Relaxed structures from a DFT study of Al on La's site in La2O3 (P-3m1)

They can include metastable forms and reference structures, such as a clean host or a free molecule. Learned potentials proposed many of the starting structures, and made any amorphous part.

A periodic cell (AlLa47O72, charge -1, net moment 1 μB), relaxed in HSE06:
120
Lattice="0 13.6321 0 11.8057 -6.816 0 0 -6.816 -12.254" pbc="T T T"
O 0.02 0.033 -12.251
O 4.229 -6.992 -12.162
O 7.909 -6.876 -12.196
O 9.837 -3.424 -12.228
O 1.972 -3.033 -12.193
O 11.492 -0.157 -12.17
O 7.855 0 -12.198
O 3.929 0.095 -12.221
O 5.915 3.397 -12.227
La 11.801 -11.364 -10.779
La 9.843 -7.944 -10.753
La 7.856 -4.583 -10.75
La 3.938 -4.538 -10.795
La 1.971 -1.105 -10.77
La 5.891 -1.126 -10.762
La 9.814 -1.143 -10.753
La 1.976 5.712 -10.799
La 5.919 -7.954 -10.746
La 11.764 -4.518 -10.748
La 7.871 2.225 -10.723
La 3.979 2.294 -10.737
O 1.969 -5.654 -10.161
O 7.934 -9.151 -10.089
O 11.782 -9.095 -10.077
O 9.834 -5.685 -10.087
O 3.955 -2.264 -10.079
O 7.809 -2.327 -10.109
O 5.906 1.132 -10.057
O 1.97 1.249 -10.107
O 0.028 4.537 -10.076
O 5.9 -5.665 -10.047
O 9.834 1.161 -10.037
O 3.911 4.542 -10.05
O 5.927 -7.961 -8.253
O 9.82 -7.951 -8.319
O 0.008 -4.553 -8.31
O 7.863 -4.56 -8.288
O 3.927 -4.541 -8.328
O 11.782 -4.543 -8.299
O 1.959 -1.095 -8.299
O 5.925 -1.145 -8.321
O 9.814 -1.145 -8.287
O 3.96 2.282 -8.27
O 7.867 2.255 -8.252
O 1.964 5.739 -8.347
La 11.793 -9.088 -7.685
La 9.825 -5.696 -7.653
La 3.937 -2.256 -7.688
La 7.866 -2.29 -7.663
La 1.974 1.179 -7.689
La 0.022 4.564 -7.686
La 3.901 4.579 -7.662
La 1.979 7.979 -7.674
La 5.88 -5.678 -7.64
La 5.904 1.099 -7.626
La 9.848 1.129 -7.632
La 7.889 4.526 -7.645
O 11.76 -6.82 -6.157
O 3.98 -0.064 -6.203
O 1.916 3.493 -6.243
O 3.889 6.852 -6.152
O 7.946 -6.804 -6.079
O 1.963 -3.357 -6.146
O 5.873 -3.414 -6.109
O 9.853 -3.444 -6.106
O 7.853 -0.049 -6.101
O 11.791 -0.012 -6.11
O 5.892 3.38 -6.059
O 9.891 3.447 -6.123
La 1.974 -1.142 -4.759
La 11.782 -4.52 -4.747
La 4.032 2.328 -4.666
La 9.847 -7.941 -4.617
La 7.893 -4.588 -4.582
La 3.94 -4.526 -4.595
La 5.911 -1.192 -4.629
La 9.839 -1.143 -4.59
La 11.782 2.317 -4.59
La 1.92 5.729 -4.636
La 7.801 2.262 -4.544
La 5.884 5.617 -4.55
O 1.987 1.163 -4.221
O 5.855 1.037 -3.985
O 9.836 1.138 -3.952
O 7.904 4.549 -3.962
O 3.83 4.564 -4.008
O 5.895 7.94 -3.955
O 1.954 8.006 -3.964
O 9.911 -5.644 -3.919
O 7.896 -2.311 -3.948
O 11.8 -2.336 -3.938
O 0.068 -2.222 -3.933
O 3.86 -2.235 -3.94
Al 1.946 1.135 -2.408
O 5.932 -1.167 -2.209
O 9.878 -1.166 -2.152
O 1.952 -0.64 -2.18
O 0.412 2.032 -2.177
O 1.963 5.734 -2.222
O 9.795 5.659 -2.202
O 0.001 9.145 -2.158
O 3.934 9.15 -2.168
O 7.907 -4.573 -2.148
O 3.477 2.014 -2.144
O 7.876 2.191 -2.126
O 5.853 5.717 -2.129
La 5.773 1.15 -1.563
La 3.885 4.431 -1.575
La 7.8 4.49 -1.558
La 9.944 -5.716 -1.508
La 7.885 -2.283 -1.528
La 3.896 -2.141 -1.522
La 9.867 1.121 -1.512
La 0.101 4.462 -1.518
La 1.975 7.983 -1.536
La 5.889 7.977 -1.511
La 0.019 11.478 -1.515
O 10.022 -3.523 -0.104
O 1.971 10.467 -0.131
O 5.76 3.313 -0.049

A periodic cell (AlLa47O72, charge +1, net moment 1 μB), relaxed in HSE06:
120
Lattice="0 13.6321 0 11.8057 -6.816 0 0 -6.816 -12.254" pbc="T T T"
O 9.854 -10.228 -12.224
O 5.904 -3.265 -12.166
O 0.009 -0.019 -12.235
O 11.798 -0.019 -12.235
O 1.953 3.404 -12.224
O 3.6 -6.949 -12.127
O 8.206 -6.949 -12.127
La 5.903 -7.931 -10.775
La 3.894 -4.619 -10.759
La 7.912 -4.62 -10.76
La 2.005 -1.141 -10.755
La 9.801 -1.141 -10.756
La 11.792 -11.392 -10.729
La 9.878 -7.955 -10.722
La 5.903 -1.02 -10.73
La 0.014 2.241 -10.729
La 3.889 2.328 -10.749
La 7.917 2.328 -10.749
La 1.929 5.677 -10.722
O 7.862 -9.084 -10.056
O 5.903 -5.672 -10.138
O 0.084 -2.323 -10.09
O 3.981 -2.306 -10.129
O 7.824 -2.306 -10.13
O 11.722 -2.322 -10.091
O 1.983 1.13 -10.092
O 9.823 1.13 -10.091
O 5.903 1.221 -10.135
O 3.945 4.549 -10.056
O 1.931 -5.663 -10.018
O 9.875 -5.663 -10.017
O 11.788 -11.367 -8.261
O 5.903 -7.914 -8.328
O 3.932 -4.57 -8.306
O 7.875 -4.57 -8.306
O 1.995 -1.143 -8.33
O 5.903 -1.07 -8.326
O 9.81 -1.143 -8.331
O 0.018 2.266 -8.261
O 3.929 2.29 -8.297
O 7.877 2.289 -8.297
O 9.883 -7.955 -8.237
O 1.924 5.677 -8.238
La 5.903 -5.675 -7.653
La 3.949 -2.29 -7.689
La 7.857 -2.291 -7.689
La 5.903 1.185 -7.683
La 3.944 4.581 -7.662
La 7.863 4.58 -7.662
La 9.845 -5.672 -7.621
La 0.045 -2.286 -7.649
La 11.761 -2.286 -7.65
La 1.981 1.118 -7.648
La 9.825 1.118 -7.648
La 1.961 7.96 -7.621
O 5.903 -3.341 -6.16
O 5.903 3.471 -6.157
O 7.846 -6.838 -6.095
O 2.021 -3.366 -6.121
O 9.785 -3.366 -6.121
O 0.087 0.01 -6.062
O 3.918 0.014 -6.144
O 7.888 0.014 -6.143
O 11.719 0.009 -6.062
O 2.002 3.373 -6.067
O 9.805 3.373 -6.067
O 3.96 6.794 -6.096
La 5.903 -1.116 -4.727
La 3.913 2.309 -4.722
La 7.893 2.309 -4.722
La 9.845 -7.949 -4.606
La 3.925 -4.503 -4.573
La 7.881 -4.503 -4.573
La 1.979 -1.126 -4.61
La 9.828 -1.126 -4.61
La 0.05 2.258 -4.573
La 11.757 2.258 -4.574
La 1.961 5.683 -4.606
La 5.903 5.702 -4.607
O 5.903 1.175 -4.138
O 9.843 -5.665 -3.954
O 0.004 4.535 -3.955
O 11.802 4.536 -3.955
O 1.963 7.967 -3.954
O 4.015 -2.22 -3.915
O 7.791 -2.22 -3.915
O 2.06 1.18 -3.892
O 9.747 1.179 -3.892
O 3.92 4.508 -3.921
O 7.886 4.508 -3.921
O 5.903 7.984 -3.941
Al 5.904 1.175 -2.33
O 1.954 -1.146 -2.206
O 9.852 -1.146 -2.206
O 1.979 5.677 -2.168
O 5.903 5.688 -2.174
O 9.828 5.677 -2.167
O 7.876 -4.487 -2.139
O 5.903 -0.61 -2.104
O 4.383 2.092 -2.059
O 7.425 2.091 -2.061
O 0.038 2.255 -2.147
O 11.769 2.256 -2.147
O 3.93 9.145 -2.138
La 9.85 -5.66 -1.519
La 11.799 -2.274 -1.526
La 3.975 -2.141 -1.504
La 7.832 -2.142 -1.504
La 2.076 1.115 -1.488
La 9.73 1.115 -1.488
La 3.931 4.529 -1.542
La 7.875 4.528 -1.543
La 1.956 7.972 -1.519
La 5.903 7.979 -1.529
La 0.007 11.358 -1.526
O 5.903 -3.182 -0.096
O 2.12 3.327 -0.1
O 9.687 3.327 -0.1
O 3.96 6.797 -0.008
O 7.846 6.797 -0.008

A periodic cell (AlLa47O72, charge +1, net moment 1 μB), relaxed in HSE06:
120
Lattice="0 13.6321 0 11.8057 -6.816 0 0 -6.816 -12.254" pbc="T T T"
O 7.879 -6.84 -12.246
O 9.823 -3.416 -12.235
O 1.966 -3.269 -12.177
O 7.863 -0.024 -12.247
O 5.919 3.4 -12.235
O 4.272 -6.954 -12.139
O 11.47 -0.138 -12.139
La 11.765 -11.44 -10.771
La 9.876 -7.962 -10.768
La 3.977 -4.624 -10.771
La 11.76 -4.492 -10.761
La 5.866 -1.146 -10.767
La 3.982 2.324 -10.761
La 1.968 5.697 -10.786
La 5.943 -7.96 -10.734
La 7.885 -4.58 -10.74
La 9.799 -1.144 -10.734
La 1.969 -1.025 -10.742
La 7.857 2.236 -10.74
O 7.955 -9.143 -10.102
O 1.968 -5.676 -10.15
O 9.854 -5.69 -10.103
O 0.047 -2.311 -10.142
O 3.891 -2.31 -10.141
O 7.787 -2.327 -10.102
O 5.888 1.126 -10.103
O 1.968 1.217 -10.147
O 0.009 4.544 -10.067
O 3.927 4.544 -10.067
O 5.94 -5.667 -10.029
O 9.802 1.148 -10.029
O 11.802 -11.39 -8.318
O 9.867 -7.964 -8.342
O 3.94 -4.574 -8.317
O 7.889 -4.555 -8.273
O 11.8 -4.531 -8.309
O 1.968 -1.075 -8.338
O 5.876 -1.147 -8.342
O 3.942 2.285 -8.308
O 7.853 2.261 -8.273
O 1.968 5.714 -8.34
O 5.948 -7.959 -8.249
O 9.794 -1.143 -8.249
La 9.852 -5.702 -7.66
La 0.014 -2.295 -7.701
La 3.923 -2.295 -7.701
La 7.827 -2.29 -7.661
La 5.89 1.114 -7.66
La 1.968 1.181 -7.695
La 7.916 4.526 -7.661
La 0.008 4.576 -7.673
La 3.928 4.576 -7.673
La 1.968 7.953 -7.665
La 5.91 -5.677 -7.632
La 9.832 1.14 -7.632
O 11.789 -6.806 -6.156
O 1.968 -3.345 -6.172
O 3.954 0.01 -6.156
O 1.968 3.467 -6.169
O 7.958 -6.811 -6.074
O 5.85 -3.37 -6.133
O 9.872 -3.447 -6.079
O 7.784 0.006 -6.073
O 5.869 3.369 -6.079
O 9.892 3.446 -6.133
O 0.025 6.79 -6.107
O 3.911 6.79 -6.107
La 11.784 -4.512 -4.733
La 1.968 -1.12 -4.738
La 3.958 2.305 -4.734
La 9.849 -7.946 -4.622
La 7.92 -4.562 -4.585
La 3.946 -4.508 -4.585
La 5.893 -1.13 -4.622
La 9.832 -1.137 -4.617
La 7.822 2.254 -4.585
La 11.796 2.309 -4.585
La 1.968 5.698 -4.619
La 5.91 5.679 -4.617
O 1.968 1.171 -4.15
O 7.875 -2.285 -3.967
O 9.834 1.147 -3.966
O 7.867 4.531 -3.967
O 1.968 7.98 -3.953
O 5.908 7.963 -3.966
O 9.93 -5.641 -3.904
O 11.791 -2.312 -3.933
O 0.08 -2.224 -3.927
O 3.856 -2.224 -3.927
O 5.811 1.175 -3.903
O 3.951 4.504 -3.933
Al 1.967 1.17 -2.342
O 7.908 -4.565 -2.159
O 5.917 -1.15 -2.218
O 9.849 -1.143 -2.179
O 7.833 2.251 -2.158
O 11.801 2.325 -2.15
O 1.968 5.684 -2.185
O 5.893 5.673 -2.179
O 9.825 5.665 -2.218
O 3.941 9.141 -2.15
O 1.968 -0.614 -2.116
O 0.446 2.087 -2.073
O 3.488 2.088 -2.07
La 11.802 -2.292 -1.554
La 3.94 4.525 -1.554
La 9.947 -5.705 -1.5
La 7.864 -2.279 -1.538
La 3.897 -2.146 -1.515
La 5.795 1.111 -1.5
La 9.827 1.152 -1.53
La 7.878 4.537 -1.538
La 1.968 7.975 -1.541
La 5.915 7.968 -1.531
La 0.039 11.486 -1.516
O 9.99 -3.494 -0.112
O 5.752 3.323 -0.111
O 1.968 10.446 -0.107
O 0.024 6.793 -0.02
O 3.911 6.792 -0.02

A periodic cell (AlLa47O72), relaxed in HSE06:
120
Lattice="0 13.6321 0 11.8057 -6.816 0 0 -6.816 -12.254" pbc="T T T"
O 0.012 0.025 -12.251
O 3.924 0.025 -12.25
O 4.252 -6.988 -12.17
O 7.872 -6.838 -12.228
O 9.831 -3.411 -12.239
O 1.968 -3.016 -12.19
O 11.489 -0.171 -12.17
O 7.869 -0.022 -12.228
O 5.91 3.405 -12.238
La 11.804 -11.359 -10.776
La 9.857 -7.942 -10.753
La 3.937 -4.544 -10.776
La 11.766 -4.512 -10.751
La 5.884 -1.126 -10.753
La 3.975 2.304 -10.751
La 1.968 5.708 -10.793
La 5.923 -7.956 -10.74
La 7.862 -4.581 -10.741
La 1.968 -1.109 -10.75
La 9.818 -1.14 -10.74
La 7.878 2.234 -10.741
O 1.968 -5.657 -10.155
O 7.94 -9.143 -10.108
O 11.783 -9.093 -10.062
O 9.835 -5.681 -10.089
O 3.958 -2.277 -10.062
O 7.801 -2.327 -10.108
O 5.906 1.135 -10.089
O 1.968 1.244 -10.118
O 0.023 4.54 -10.061
O 3.913 4.54 -10.061
O 5.902 -5.654 -10.042
O 9.839 1.162 -10.042
O 5.933 -7.955 -8.263
O 9.82 -7.949 -8.317
O 0.009 -4.552 -8.3
O 3.926 -4.552 -8.3
O 7.867 -4.556 -8.279
O 11.787 -4.538 -8.291
O 1.968 -1.096 -8.272
O 5.921 -1.133 -8.317
O 9.808 -1.139 -8.263
O 3.954 2.278 -8.291
O 7.874 2.26 -8.279
O 1.968 5.732 -8.338
La 11.792 -9.084 -7.672
La 3.95 -2.268 -7.672
La 7.854 -2.292 -7.654
La 1.968 1.179 -7.705
La 7.887 4.524 -7.654
La 0.019 4.573 -7.673
La 3.916 4.573 -7.673
La 1.968 7.97 -7.661
La 5.891 -5.677 -7.64
La 9.831 -5.697 -7.647
La 5.91 1.119 -7.647
La 9.85 1.14 -7.64
O 11.738 -6.826 -6.155
O 4.003 -0.01 -6.155
O 1.967 3.477 -6.204
O 7.925 -6.808 -6.065
O 1.968 -3.367 -6.122
O 5.877 -3.379 -6.112
O 9.852 -3.44 -6.089
O 7.816 0.008 -6.065
O 5.89 3.376 -6.09
O 9.864 3.436 -6.112
O 0.017 6.794 -6.105
O 3.918 6.794 -6.104
La 11.773 -4.526 -4.736
La 1.968 -1.15 -4.749
La 3.969 2.29 -4.736
La 9.831 -7.947 -4.62
La 7.897 -4.566 -4.576
La 3.94 -4.51 -4.583
La 5.91 -1.132 -4.62
La 9.855 -1.147 -4.584
La 7.844 2.25 -4.576
La 11.801 2.306 -4.583
La 1.968 5.702 -4.627
La 5.886 5.669 -4.584
O 1.968 1.149 -4.212
O 7.89 -2.289 -3.95
O 7.851 4.527 -3.95
O 1.968 7.989 -3.96
O 9.906 -5.645 -3.915
O 0.065 -2.225 -3.936
O 3.87 -2.225 -3.936
O 9.843 1.137 -3.944
O 5.836 1.171 -3.915
O 0.007 4.482 -3.939
O 3.928 4.482 -3.939
O 5.898 7.953 -3.944
Al 1.968 1.147 -2.397
O 5.933 -1.153 -2.22
O 9.873 -1.158 -2.151
O 1.968 -0.633 -2.166
O 0.426 2.037 -2.163
O 3.509 2.036 -2.163
O 1.968 5.728 -2.234
O 5.868 5.658 -2.151
O 9.808 5.664 -2.22
O -0.001 9.141 -2.155
O 3.936 9.141 -2.155
O 7.906 -4.57 -2.142
O 7.835 2.246 -2.142
La 9.956 -5.711 -1.506
La 7.882 -2.283 -1.532
La 3.902 -2.15 -1.516
La 5.785 1.105 -1.506
La 9.845 1.137 -1.516
La 0.09 4.469 -1.516
La 3.845 4.469 -1.516
La 7.859 4.533 -1.532
La 1.968 7.979 -1.534
La 5.896 7.953 -1.516
La 0.033 11.483 -1.516
O 10.027 -3.518 -0.102
O 5.714 3.298 -0.102
O 1.968 10.462 -0.123
